Relaxed structures from a DFT study of Cl on O's site in a stack of amorphous HfO2 between TiN(001) electrodes with 5.2 more O per nm²

They can include metastable forms and reference structures, such as a clean host or a free molecule. Learned potentials proposed many of the starting structures, and made any amorphous part.

A periodic cell (ClHf53N65O117Ti65), relaxed in r2SCAN:
301
Lattice="10.79 0 0 0 10.79 0 0.7237 -0.3621 28.615" pbc="T T T"
Ti 10.077 3.12 0.043
N 2.094 10.205 0.014
Ti 4.338 10.668 0.008
N 3.887 1.9 0.127
N 9.672 5.202 0.075
N 2.997 6.059 0.094
N 7.198 6.871 0.117
Ti 2.487 8.153 0.058
N 8.849 9.358 0.111
N 6.333 0.248 0.197
N 10.459 1.08 0.217
N 7.979 2.717 0.217
N 1.353 3.535 0.186
N 5.535 4.398 0.174
N 0.51 7.704 0.155
N 4.751 8.568 0.161
Ti 6.386 0.264 2.228
N 8.413 0.646 2.204
Ti 10.444 1.023 2.231
N 1.771 1.476 2.175
Ti 3.894 1.906 2.219
N 5.931 2.308 2.205
Ti 7.967 2.713 2.222
N 10.068 3.139 2.191
Ti 1.372 3.531 2.241
N 3.442 3.97 2.164
Ti 5.527 4.366 2.216
N 7.598 4.8 2.185
Ti 9.659 5.232 2.236
N 0.941 5.628 2.18
Ti 3.01 6.043 2.21
N 5.104 6.469 2.176
Ti 7.205 6.875 2.225
N 9.243 7.289 2.18
Ti 0.481 7.737 2.207
N 2.594 8.135 2.154
Ti 4.71 8.55 2.192
N 6.776 8.957 2.181
Ti 8.859 9.37 2.208
N 0.101 9.785 2.229
Ti 2.118 10.208 2.198
N 4.256 10.615 2.178
N 6.345 0.236 4.333
N 10.485 1.066 4.344
Ti 1.768 1.48 4.302
N 3.852 1.897 4.318
Ti 5.933 2.304 4.343
N 7.999 2.72 4.343
Ti 10.07 3.135 4.308
N 1.36 3.555 4.338
Ti 3.438 3.965 4.296
N 5.513 4.378 4.323
Ti 7.597 4.79 4.326
N 9.661 5.215 4.322
Ti 0.933 5.624 4.306
N 3.019 6.041 4.301
Ti 5.099 6.461 4.327
N 7.177 6.875 4.305
Ti 9.247 7.292 4.344
N 0.524 7.708 4.32
Ti 2.608 8.124 4.294
N 4.681 8.535 4.29
Ti 6.757 8.957 4.319
N 8.829 9.371 4.328
N 2.181 10.199 4.294
Ti 4.263 10.61 4.341
Ti 8.414 0.657 4.357
Ti 10.892 9.793 4.366
Ti 6.363 0.251 6.441
Ti 3.844 1.924 6.433
Ti 1.367 3.537 6.43
Ti 5.519 4.338 6.424
Ti 9.676 5.189 6.428
Ti 2.993 5.999 6.391
N 5.099 6.441 6.425
Ti 7.196 6.88 6.396
Ti 0.527 7.712 6.426
N 2.601 8.116 6.441
Ti 4.684 8.525 6.387
Ti 8.812 9.389 6.443
Ti 2.168 10.224 6.401
N 8.419 0.655 6.494
Ti 10.488 1.095 6.452
N 1.774 1.49 6.464
N 5.927 2.299 6.478
Ti 7.999 2.711 6.462
N 10.079 3.142 6.461
N 3.436 3.961 6.458
N 7.591 4.792 6.469
N 0.938 5.624 6.458
N 9.25 7.299 6.482
N 6.749 8.95 6.473
N 10.899 9.792 6.489
N 4.265 10.613 6.453
N 2.995 6.006 8.432
N 7.182 6.87 8.445
N 6.336 0.224 8.538
N 10.53 1.089 8.524
N 3.833 1.891 8.494
N 7.983 2.731 8.512
N 5.548 4.34 8.521
N 9.642 5.225 8.476
Ti 5.109 6.437 8.502
N 0.546 7.737 8.528
N 4.659 8.508 8.475
N 8.794 9.371 8.543
N 2.203 10.212 8.459
Ti 4.24 10.599 8.493
N 1.382 3.554 8.552
Ti 9.205 7.338 8.65
Ti 2.628 8.087 8.604
Ti 10.957 9.84 8.648
Ti 7.627 4.8 8.681
Ti 0.948 5.608 8.728
Ti 8.411 0.649 8.813
Ti 1.795 1.514 8.848
Ti 3.418 3.973 8.846
Ti 6.69 8.908 8.773
Ti 5.903 2.279 8.854
Ti 10.072 3.139 8.891
O 5.02 6.17 10.347
O 0.676 5.793 10.5
O 2.649 7.941 10.474
O 0.308 9.805 10.519
O 8.604 0.824 10.551
O 5.643 2.43 10.627
O 9.961 3.415 10.596
O 3.664 3.888 10.643
O 7.633 4.915 10.577
O 9.351 7.378 10.563
O 6.439 8.509 10.587
O 1.9 1.487 10.721
Cl 4.258 10.568 10.909
Hf 5.766 4.471 11.312
Hf 0.673 7.851 11.298
Hf 9.634 5.254 11.597
Hf 4.406 7.662 11.573
Hf 7.976 8.463 11.932
Hf 0.985 0.214 12.094
Hf 3.659 2.212 12.084
O 7.34 10.408 12.407
Hf 8.406 1.364 12.472
O 7.254 2.945 12.573
O 5.563 6.158 12.685
O 10.909 6.578 12.726
O 9.787 8.948 12.67
O 1.663 9.156 12.655
O 8.33 6.51 12.816
O 3.007 6.834 12.841
O 10.407 1.378 12.967
O 2.36 3.543 13.044
O 4.819 3.728 13.046
O 4.629 8.88 13.144
O 2.477 0.958 13.225
O 9.988 4.167 13.178
O 4.938 1.209 13.627
O 7.123 8.338 13.796
Hf 3.34 5.225 13.966
Hf 9.755 7.503 14.15
Hf 6.123 10.134 14.069
Hf 0.644 3.306 14.162
Hf 2.84 8.631 14.282
Hf 6.278 2.82 14.438
Hf 6.662 6.351 14.414
O 7.511 1.109 14.475
O 7.391 4.509 14.725
O 1.571 4.972 15.001
O 0.809 7.838 14.986
Hf 3.324 0.984 15.234
O 4.925 5.284 15.23
O 4.392 9.925 15.281
O 1.894 10.149 15.275
O 3.19 7.005 15.485
O 9.271 8.93 15.529
O 1.707 2.155 15.625
O 8.572 6.507 15.562
O 10.148 3.349 15.837
O 10.105 0.7 15.881
O 4.756 2.455 15.899
O 6.846 9.963 16.034
O 6.196 7.358 16.188
Hf 11.013 9.602 16.306
O 7.375 2.737 16.444
Hf 8.694 4.561 16.389
Hf 8.211 0.756 16.546
Hf 1.359 6.511 16.566
Hf 4.578 6.417 17.081
Hf 7.899 8.239 17.063
O 3.551 0.469 17.235
Hf 11.155 2.045 17.184
O 10.486 5.544 17.202
Hf 5.084 9.846 17.328
O 0.634 8.078 17.551
Hf 5.676 2.77 17.707
O 4.007 8.266 17.671
O 8.985 9.92 17.777
O 0.78 0.103 17.874
O 6.46 0.812 17.928
O 5.777 4.779 17.855
O 2.742 5.824 17.882
O 9.344 1.704 18.149
O 8.182 6.7 18.307
O 8.412 4.336 18.357
O 6.504 8.872 18.506
O 1.75 2.253 18.643
Hf 2.639 0.433 19.059
Hf 9.955 5.915 19.124
O 4.529 2.055 19.25
O 10.685 3.946 19.442
O 4.931 6.5 19.374
Hf 10.08 10.499 19.437
O 4.553 10.251 19.457
Hf 6.872 5.489 19.602
O 6.813 2.872 19.666
Hf 8.884 2.872 19.872
O 9.682 8.373 19.886
Hf 6.284 0.682 20.002
Hf 2.931 6.12 20.009
O 0.934 6.552 19.997
O 1.311 9.911 19.991
O 2.955 4.122 20.152
Hf 5.261 8.375 20.273
O 8.315 0.688 20.351
O 10.595 1.523 20.489
Hf 1.281 2.975 20.624
O 8.676 5.083 20.643
O 7.149 7.302 20.605
O 3.069 8.026 20.788
O 2.661 1.352 20.875
Hf 4.469 3.056 21.032
Hf 0.786 8.323 21.085
O 5.666 4.677 21.337
O 6.434 9.777 21.276
Hf 8.498 8.465 21.636
O 10.151 9.905 21.585
O 5.527 1.452 21.763
O 8.914 2.897 21.98
O 0.593 4.322 22.043
O 2.991 5.92 22.142
O 9.902 7.14 22.136
O 5.229 7.431 22.167
Hf 9.576 0.975 22.367
O 3.881 9.999 22.414
O 3.033 3.004 22.564
Hf 9.445 4.996 22.666
Hf 2.728 0.819 22.873
O 0.704 1.409 23.002
O 1.409 8.372 23.029
O 8.145 10.321 22.973
Hf 3.477 7.862 23.072
Hf 5.811 -0.151 23.165
Hf 5.885 5.625 23.171
O 7.746 6.016 23.198
Hf 2.02 4.737 23.468
O 4.229 1.157 24.221
O 10.899 5.739 24.192
O 6.431 3.791 24.252
O 6.816 1.15 24.404
O 9.303 3.888 24.417
O 3.951 4.517 24.404
O 9.444 1.185 24.535
O 6.569 9.209 24.457
O 1.86 -0.047 24.568
O 2.418 6.614 24.616
O 4.967 6.807 24.574
O 9.644 8.823 24.594
O 4.027 9.085 24.685
O 1.224 3.353 24.848
Hf 11.222 7.714 24.756
Hf 4.889 2.83 25.099
Hf 8.31 10.167 25.124
Hf 11.405 1.461 25.214
Hf 7.932 2.629 25.248
Hf 10.505 4.611 25.954
Hf 5.582 8.268 25.951
Hf 3.674 5.776 26.07
Hf 2.947 9.928 26.103
O 1.224 8.828 26.359
O 6.242 2.532 26.569
O 10.173 6.665 26.562
O 10.228 -0.21 26.732
O 2.259 1.046 26.74
O 8.074 0.979 26.74
O 8.486 4.211 26.729
O 7.506 8.803 26.724
O 10.633 2.667 26.795
O 4.031 3.768 26.754
O 1.694 5.242 26.75
O 5.69 6.245 26.79
O 3.592 7.801 26.811
O 4.945 10.15 26.785
Ti 11.351 9.546 28.044
Ti 9.127 0.381 28.218
Ti 6.727 1.9 28.235
Ti 10.003 6.874 28.366
Ti 8.289 4.427 28.516
Ti 2.449 1.14 28.581
Ti 4.174 3.573 28.594
Ti 1.674 5.23 28.588
Ti 5.882 6.102 28.584
Ti 7.53 8.605 28.551
